Relaxed structures from a DFT study of the aqueous cleavage of the Si-N bond of Si(NH2)2(OH)-NHSiH3 (a cluster model of silicon nitride) by H3PO4 with H3O⁺; 3 further explicit waters, its parts already together

They can include metastable forms and fragments. Learned potentials proposed many of the starting structures.

The reactants' complex (21 H, 3 N, 9 O, 1 P and 2 Si atoms, charge +1, singlet), relaxed in B3LYP-D4 in a continuum of water:
36
pbc="F F F"
N 1.431 0.024 0.743
Si 0.23 0.115 2.084
N -1.29 -0.258 1.165
O 0.535 -1.038 3.147
N 0.115 1.644 2.757
Si -0.624 3.139 2.214
O -1.21 3.254 -1.798
P -0.487 1.824 -1.803
O -0.165 1.627 -3.343
O 0.756 1.987 -0.975
O -1.441 0.744 -1.33
O 0.917 -3.423 2.191
O 1.095 -2.525 -0.4
O 0.558 -0.783 -4.076
O -0.943 -1.823 -2.038
H 1.415 -0.908 0.256
H 2.392 0.17 1.079
H -1.374 -1.268 0.979
H -2.135 0.002 1.694
H 0.719 -1.989 2.84
H 0.628 1.733 3.64
H -1.637 2.776 1.201
H 0.372 4.065 1.626
H -1.259 3.79 3.383
H -2.066 3.276 -2.259
H 1.237 0.777 0.011
H -1.219 -0.903 -1.79
H 0.997 -3.239 1.222
H 0.151 0.705 -3.613
H 1.797 -2.882 -0.965
H 0.318 -2.368 -0.997
H -1.368 0.21 0.202
H 1.494 -0.972 -3.91
H 0.059 -1.319 -3.414
H 1.759 -3.832 2.447
H -1.757 -2.331 -2.17

The products' complex (21 H, 3 N, 9 O, 1 P and 2 Si atoms, charge +1, singlet), relaxed in B3LYP-D4 in a continuum of water:
36
pbc="F F F"
N -1.627 -1.14 -2.058
Si -0.136 -1.95 -1.144
N 1.322 -2.861 -0.215
O -0.359 -3.393 -1.925
N 0.818 2.349 1.209
Si -0.435 3.282 2.159
O -0.903 -1.693 0.321
P -0.626 -0.812 1.62
O -0.837 -1.854 2.822
O -1.635 0.292 1.687
O 0.827 -0.416 1.669
O 0.846 -0.746 -1.704
O -2.369 1.336 -0.738
O 0.237 1.985 -1.525
O 2.964 -0.098 -0.135
H -1.898 -0.229 -1.633
H -1.437 -0.963 -3.05
H 1.691 -2.323 0.576
H 0.994 -3.753 0.17
H 3.162 0.84 -0.28
H 0.646 2.352 0.173
H -0.508 2.655 3.49
H 0.098 4.657 2.234
H -1.695 3.229 1.404
H -2.471 -1.722 -2.024
H -2.145 0.998 0.162
H 0.848 1.33 1.47
H 2.346 -0.113 0.627
H -1.061 -3.478 -2.585
H 1.715 -0.585 -1.255
H 1.767 2.716 1.352
H -1.541 1.76 -1.044
H 2.113 -3.085 -0.827
H 0.459 1.044 -1.711
H -1.764 -2.111 2.969
H 0.594 2.499 -2.265

An intermediate (21 H, 3 N, 9 O, 1 P and 2 Si atoms, charge +1, singlet), relaxed in B3LYP-D4 in a continuum of water:
36
pbc="F F F"
N 1.944 1.492 0.655
Si 0.983 -0.087 1.291
N 0.148 -1.756 1.838
O 2.201 -0.475 2.347
N -0.395 0.857 1.684
Si -1.856 0.593 2.587
O 1.172 -0.748 -0.254
P 0.435 -0.911 -1.624
O -0.072 -2.388 -1.708
O -0.639 0.115 -1.789
O 1.542 -0.883 -2.721
O 2.556 1.458 -3.032
O -2.001 -2.682 -0.005
O 0.501 2.591 -1.646
O -3.214 -0.554 -1.125
H 1.44 1.988 -0.102
H 2.121 2.183 1.392
H -0.696 -2.021 1.302
H 0.816 -2.519 1.687
H 2.955 0.124 2.446
H -3.553 0.075 -0.471
H -2.926 -0.049 1.782
H -2.339 1.914 3.053
H -1.587 -0.287 3.752
H 2.859 1.241 0.265
H -0.832 -2.603 -1.064
H -0.095 1.809 -1.737
H -2.321 -0.214 -1.375
H 2.605 1.736 -3.96
H 1.969 0.038 -2.884
H -0.337 1.828 1.374
H -2.518 -3.502 0.021
H -0.091 -1.797 2.834
H -0.028 3.375 -1.855
H -2.607 -1.968 -0.34
H 1.856 2.024 -2.619

An intermediate (21 H, 3 N, 9 O, 1 P and 2 Si atoms, charge +1, singlet), relaxed in B3LYP-D4 in a continuum of water:
36
pbc="F F F"
N -1.77 0.828 0.821
Si -0.233 -0.143 1.185
N -1.187 -1.776 0.959
O 0.159 -0.464 2.748
N 0.729 1.526 1.399
Si 2.449 1.368 1.976
O 0.702 -0.481 -0.112
P 1.029 -0.733 -1.655
O 1.683 -2.07 -1.787
O -0.231 -0.48 -2.447
O 2.114 0.388 -1.969
O 1.019 2.714 -1.236
O -2.526 -1.643 -1.582
O -1.465 1.797 -1.781
O 0.943 -3.647 0.354
H -1.73 1.247 -0.15
H -2.636 0.277 0.852
H -1.737 -1.8 0.072
H -0.507 -2.56 0.878
H -0.099 -1.3 3.163
H 0.24 2.15 2.055
H 2.425 1.508 3.444
H 3.201 2.472 1.345
H 2.967 0.058 1.549
H -1.915 1.618 1.463
H -1.706 -1.273 -1.995
H -1.086 0.963 -2.17
H 0.694 -4.526 0.034
H 1.328 3.595 -1.494
H 1.784 1.313 -1.779
H 0.75 2.039 0.494
H -2.665 -2.499 -2.013
H -1.839 -2.003 1.718
H -2.21 2.061 -2.341
H 1.243 -3.155 -0.45
H 0.085 2.632 -1.548

An intermediate (21 H, 3 N, 9 O, 1 P and 2 Si atoms, charge +1, singlet), relaxed in B3LYP-D4 in a continuum of water:
36
pbc="F F F"
N -0.3 2.19 -0.609
Si -0.552 0.68 -1.34
N 1.031 0.932 -2.458
O -1.501 0.348 -2.663
N -2.158 0.374 -0.269
Si -3.181 -1.056 -0.703
O 1.051 -0.311 1.614
P 1.095 -1.22 0.428
O 2.522 -1.386 -0.193
O 0.144 -0.728 -0.711
O 0.693 -2.696 0.723
O 2.568 1.979 1.568
O -1.466 -2.899 2.103
O 3.463 0.964 -0.759
O -1.5 -0.204 2.527
H -0.875 2.561 0.141
H 0.498 2.787 -0.805
H 0.949 1.74 -3.085
H 1.207 0.118 -3.057
H -1.114 0.326 -3.549
H -2.746 1.215 -0.339
H -3.938 -1.416 0.515
H -2.303 -2.165 -1.113
H -4.105 -0.643 -1.774
H -1.914 0.309 0.738
H 2.974 -0.507 -0.441
H -0.53 -0.123 2.363
H 3.282 1.445 0.092
H 2.002 1.178 1.684
H 3.191 1.962 2.31
H -1.342 -3.419 2.913
H -0.163 -2.816 1.281
H 4.402 1.091 -0.964
H 1.898 1.067 -1.911
H -1.688 0.287 3.34
H -1.595 -1.964 2.403
